Relaxed point defects in Zn2SnO4 (Imma)

Each is one defect in a periodic cell, named by the atoms that it adds and removes. Nearby atoms may have rearranged, and its site needn't be the most stable one. Unless it was free, the lattice is the bulk crystal's, which may come from another functional.

Sn in place of one O atom (O47Sn13Zn24, charge -2), loosely relaxed in r2SCAN:
84
Lattice="5.9956 0 -8.6742 5.9956 0 8.6742 2.9978 -9.3523 4.3371" pbc="T T T"
Zn 6.002 -2.06 -5.295
O 7.581 -4.597 -4.403
Sn 8.956 -0.004 -4.351
Sn 8.999 -9.342 -4.326
Sn 3.046 -0.012 -4.327
O 4.34 -1.689 -4.165
O 7.653 -1.651 -4.183
Zn 6.012 -4.625 -3.146
Zn 7.298 -7.496 -2.457
O 9.009 -6.072 -2.461
O 9.032 -3 -2.26
O 2.98 -0.135 -2.271
O 9.012 -0.113 -2.292
Zn 10.493 -1.536 -2.153
Zn 4.456 -1.6 -2.099
Zn 7.535 -1.559 -2.113
O 5.899 -6.25 -2.009
O 6.01 -3.014 -2.022
O 5.994 -0.131 -1.998
Sn 8.973 -9.102 -1.652
Zn 9.01 -4.627 -1.197
O 1.451 -1.686 -0.081
O 10.521 -1.669 -0.073
Sn 5.975 -6.226 0.05
Sn 12.005 -6.248 0.049
O 7.402 -4.678 0.02
O 10.592 -4.712 0.007
O 4.598 -4.648 0.02
Sn 6.025 -3.111 0.009
Sn 11.966 -3.129 -0.02
O 4.598 -1.575 0.01
O 7.411 -1.558 0.015
Sn 5.995 -0.012 0.024
O 10.662 -7.766 0.251
O 7.297 -7.748 0.313
Zn 2.961 -1.554 1.207
Zn 9.03 -1.574 1.245
Zn 8.994 -7.8 1.311
O 11.964 -3.392 2.017
O 6.024 -3.183 2.045
O 12.008 -6.108 2.072
O 5.975 -6.038 2.075
Zn 1.528 -4.661 2.132
Zn 4.503 -4.592 2.146
O 3.013 -6.07 2.18
Zn 7.494 -4.67 2.182
Zn 10.46 -4.73 2.171
O 8.981 -6.124 2.345
O 3.004 -3.183 2.321
O 8.983 -3.239 2.342
Zn 6.059 -7.767 3.031
Zn 11.937 -7.788 3.053
Zn 6.006 -1.545 3.148
O 4.472 -7.619 4.18
O 13.524 -7.62 4.194
Sn 3 -6.171 4.208
O 7.576 -4.72 4.348
O 4.454 -4.628 4.255
O 7.597 -7.799 4.355
O 10.395 -7.804 4.368
Sn 9 -6.256 4.374
O 10.377 -4.69 4.361
Sn 8.927 -3.156 4.392
Sn 3.068 -3.12 4.382
O 7.581 -1.56 4.383
O 4.422 -1.531 4.362
Zn 5.979 -4.64 5.543
Zn 4.694 -7.525 6.202
O 8.992 -9.263 6.388
O 8.997 -6.359 6.413
O 8.956 -3.079 6.427
Zn 7.493 -1.571 6.526
O 6.088 -9.252 6.626
Zn 7.541 -7.815 6.562
Zn 10.448 -7.821 6.571
O 5.983 -3.018 6.607
O 6 -0.092 6.648
O 11.881 -9.271 6.653
O 6.089 -6.273 6.659
Zn 8.98 -4.7 7.498
O 7.408 -7.803 8.67
O 10.587 -7.795 8.684
O 7.386 -4.689 8.682
Zn 8.992 -7.805 9.896

Sn in place of one O atom (O47Sn13Zn24, charge +3, atomic moments summing to 0.8 μB), loosely relaxed in r2SCAN:
84
Lattice="5.9956 0 -8.6742 5.9956 0 8.6742 2.9978 -9.3523 4.3371" pbc="T T T"
Zn 5.992 -1.881 -5.34
Sn 8.965 -0.043 -4.361
O 7.593 -4.697 -4.319
O 4.395 -1.599 -4.287
O 7.601 -1.606 -4.305
Sn 3.03 -0.035 -4.347
Zn 5.988 -4.589 -3.118
O 9 -6.462 -2.292
O 9.007 -3.039 -2.303
O 3.046 -0.127 -2.323
O 8.952 -0.141 -2.337
O 5.891 -6.284 -2.058
Zn 4.491 -1.583 -2.102
Zn 7.512 -1.598 -2.12
O 6.002 -2.987 -2.01
O 6.005 -0.115 -1.949
Sn 8.976 -8.347 -1.454
Zn 8.99 -4.68 -1.242
O 7.502 -7.811 0
O 10.489 -7.814 -0.007
Sn 6.067 -6.212 -0.039
Sn 11.925 -6.208 -0.048
O 4.627 -4.69 0.012
O 7.428 -4.673 -0.013
O 10.559 -4.671 -0.021
Sn 6.005 -3.123 0.028
Sn 11.978 -3.115 -0.005
O 1.398 -1.564 0.004
O 4.607 -1.563 0.043
O 7.4 -1.564 0.033
O 10.574 -1.568 -0.003
Sn 6.005 -0.023 0.081
Zn 2.994 -1.671 1.201
Zn 8.992 -1.673 1.213
Zn 8.995 -7.793 1.473
O 6.068 -6.116 1.984
O 11.926 -6.111 1.975
O 11.987 -3.259 2.036
O 6.001 -3.252 2.061
Zn 4.506 -4.704 2.154
Zn 7.503 -4.668 2.204
Zn 10.471 -4.677 2.179
O 2.998 -6.107 2.27
O 2.994 -3.266 2.312
O 8.999 -3.258 2.338
O 8.996 -6.135 2.394
Zn 6.138 -7.786 2.912
Zn 11.858 -7.791 2.876
Zn 6.003 -1.633 3.162
O 4.432 -7.732 4.074
O 13.536 -7.728 4.075
Sn 2.987 -6.224 4.311
Sn 3.022 -3.153 4.34
O 4.384 -1.564 4.328
O 7.613 -1.557 4.341
O 7.568 -7.8 4.433
O 10.446 -7.799 4.426
Sn 9.004 -6.219 4.421
O 4.404 -4.716 4.357
O 7.593 -4.691 4.362
O 10.398 -4.676 4.362
Sn 8.977 -3.145 4.379
Zn 6.008 -4.585 5.547
Zn 5.495 -7.76 5.6
Zn 12.405 -7.775 5.561
O 8.984 -3.004 6.411
O 9.005 -9.268 6.459
O 8.99 -6.294 6.454
Zn 4.492 -1.578 6.487
Zn 7.498 -1.559 6.504
O 5.965 -9.31 6.612
O 12.04 -9.318 6.626
O 6.1 -6.281 6.609
O 5.994 -2.983 6.637
O 5.989 -0.126 6.588
Zn 7.689 -7.783 6.748
Zn 10.27 -7.765 6.796
Zn 8.988 -4.61 7.536
Sn 5.983 0 8.606
O 7.325 -7.801 8.708
O 10.668 -7.8 8.726
O 7.357 -4.683 8.679
Zn 8.992 -7.781 9.946
Zn 7.501 -4.707 10.805

Sn in place of one O atom (O47Sn13Zn24, charge -1, atomic moments summing to 0.7 μB), loosely relaxed in r2SCAN:
84
Lattice="5.9956 0 -8.6742 5.9956 0 8.6742 2.9978 -9.3523 4.3371" pbc="T T T"
Zn 5.987 -2.102 -5.266
O 7.576 -4.602 -4.397
Sn 3.023 -0.011 -4.307
Sn 8.969 -0.004 -4.333
O 4.333 -1.673 -4.165
O 7.652 -1.64 -4.189
Zn 6.001 -4.619 -3.134
Zn 7.327 -7.461 -2.441
O 8.999 -6.088 -2.448
O 9.031 -2.998 -2.268
O 2.981 -0.121 -2.262
O 9.012 -0.109 -2.285
Zn 10.494 -1.543 -2.157
Zn 4.455 -1.594 -2.094
Zn 7.534 -1.556 -2.112
O 5.9 -6.251 -2.007
O 6.01 -3.004 -2.017
O 5.994 -0.122 -2.001
Sn 8.979 -9.153 -1.66
Zn 9.009 -4.616 -1.194
O 1.448 -1.679 -0.076
O 10.528 -1.667 -0.071
Sn 5.973 -6.22 0.05
Sn 12.007 -6.243 0.044
O 7.402 -4.676 0.022
O 10.591 -4.714 0.004
O 4.6 -4.647 0.022
Sn 6.024 -3.109 0.015
Sn 11.973 -3.139 -0.018
O 4.6 -1.567 0.02
O 7.413 -1.553 0.025
Sn 5.998 -0.009 0.023
O 7.313 -7.756 0.233
O 10.65 -7.773 0.192
Zn 2.961 -1.559 1.207
Zn 9.036 -1.576 1.242
Zn 8.991 -7.799 1.297
O 11.966 -3.404 2.019
O 6.024 -3.19 2.049
O 5.984 -6.058 2.072
O 12.006 -6.129 2.065
Zn 1.532 -4.673 2.124
Zn 4.506 -4.6 2.147
O 3.015 -6.081 2.182
Zn 7.498 -4.672 2.182
Zn 10.46 -4.738 2.165
O 8.983 -6.134 2.345
O 3.005 -3.186 2.319
O 8.987 -3.233 2.34
Zn 6.054 -7.765 3.06
Zn 11.938 -7.791 3.072
Zn 6.003 -1.551 3.143
O 4.464 -7.632 4.21
O 13.527 -7.637 4.221
Sn 2.992 -6.176 4.204
Sn 3.001 -9.343 4.329
O 7.575 -4.715 4.344
O 4.445 -4.637 4.263
O 4.416 -1.527 4.348
O 7.599 -7.799 4.371
O 10.396 -7.803 4.381
Sn 9.001 -6.248 4.378
O 10.379 -4.681 4.358
Sn 8.925 -3.152 4.387
Sn 3.062 -3.118 4.375
O 7.58 -1.551 4.369
Zn 5.983 -4.632 5.542
Zn 4.665 -7.481 6.22
O 8.995 -9.26 6.393
O 9 -6.358 6.413
O 8.957 -3.069 6.421
Zn 7.495 -1.572 6.527
O 5.988 -9.233 6.631
Zn 7.533 -7.814 6.555
Zn 10.46 -7.82 6.564
O 5.985 -3.013 6.609
O 5.999 -0.093 6.638
O 11.989 -9.249 6.66
O 6.09 -6.271 6.656
Zn 8.988 -4.695 7.491
O 7.405 -7.808 8.656
O 10.588 -7.798 8.671
O 7.393 -4.693 8.677
Zn 8.989 -7.808 9.885

Sn in place of one Zn atom (O48Sn13Zn23, charge +2), loosely relaxed in r2SCAN:
84
Lattice="5.9956 0 -8.6742 5.9956 0 8.6742 2.9978 -9.3523 4.3371" pbc="T T T"
Zn 5.996 -1.604 -5.515
Sn 8.94 -6.211 -4.392
O 7.582 -4.667 -4.343
O 4.404 -1.555 -4.332
O 7.615 -1.531 -4.336
Sn 3.005 -0.001 -4.346
Zn 5.969 -4.652 -3.113
O 9.025 -9.224 -2.302
O 9.021 -6.363 -2.302
O 8.996 -3.015 -2.304
O 2.997 -0.095 -2.305
O 9 -0.095 -2.27
Zn 7.379 -7.792 -2.219
Zn 4.496 -1.557 -2.17
Zn 7.487 -1.558 -2.162
O 5.994 -6.321 -2.052
O 5.997 -3.001 -2.039
O 5.997 -0.095 -2.036
Zn 8.991 -4.627 -1.18
O 10.589 -7.794 -0.075
Sn 11.936 -0.021 -0.056
O 7.411 -7.792 -0.049
Sn 6.003 -6.231 -0.008
O 4.602 -4.676 0.01
O 7.402 -4.678 0.004
O 10.611 -4.701 0.002
Sn 5.996 -3.116 -0.002
O 4.588 -1.556 -0.006
O 7.389 -1.555 -0.015
O 10.58 -1.564 -0.005
O 1.376 -1.531 -0.004
Sn 5.986 -0.002 0.006
Zn 2.997 -1.604 1.176
Zn 8.964 -1.581 1.221
Zn 8.93 -7.792 1.253
O 5.994 -6.137 2.033
O 5.996 -3.23 2.036
O 11.991 -3.217 2.033
O 11.996 -6.136 2.066
Zn 4.505 -4.669 2.157
Zn 7.495 -4.675 2.168
Zn 10.482 -4.672 2.178
Zn 1.497 -4.638 2.165
O 2.991 -6.134 2.269
O 8.994 -6.138 2.302
O 2.995 -3.216 2.302
O 8.993 -3.23 2.299
Zn 6.058 -7.792 3.082
Zn 11.943 -7.79 3.147
Zn 6.025 -1.582 3.113
Sn 8.984 -6.229 4.344
O 4.376 -4.701 4.334
O 7.585 -4.677 4.332
O 10.388 -4.677 4.326
Sn 2.999 -3.114 4.337
Sn 8.993 -3.118 4.338
O 4.413 -1.565 4.341
O 7.6 -1.555 4.349
O 4.402 -7.793 4.403
O 7.579 -7.792 4.383
O 10.377 -7.792 4.368
O 13.587 -7.792 4.352
Sn 3.055 -0.026 4.391
Zn 5.996 -4.631 5.518
O 8.995 -9.265 6.387
O 8.995 -6.32 6.387
O 8.992 -3.002 6.376
Sn 4.495 -7.791 6.499
Zn 10.493 -7.794 6.506
Zn 4.497 -1.593 6.505
Zn 7.502 -1.559 6.496
O 11.991 -9.265 6.622
O 5.965 -9.221 6.637
Zn 7.611 -7.793 6.554
O 5.964 -6.364 6.637
O 5.994 -3.016 6.64
O 5.99 -0.095 6.605
Zn 9.02 -4.652 7.452
O 10.605 -7.792 8.642
O 7.396 -7.794 8.657
Sn 6.051 -6.209 8.727
O 7.406 -4.668 8.676
Sn 5.996 -3.117 8.673
Zn 9.038 -7.79 9.863
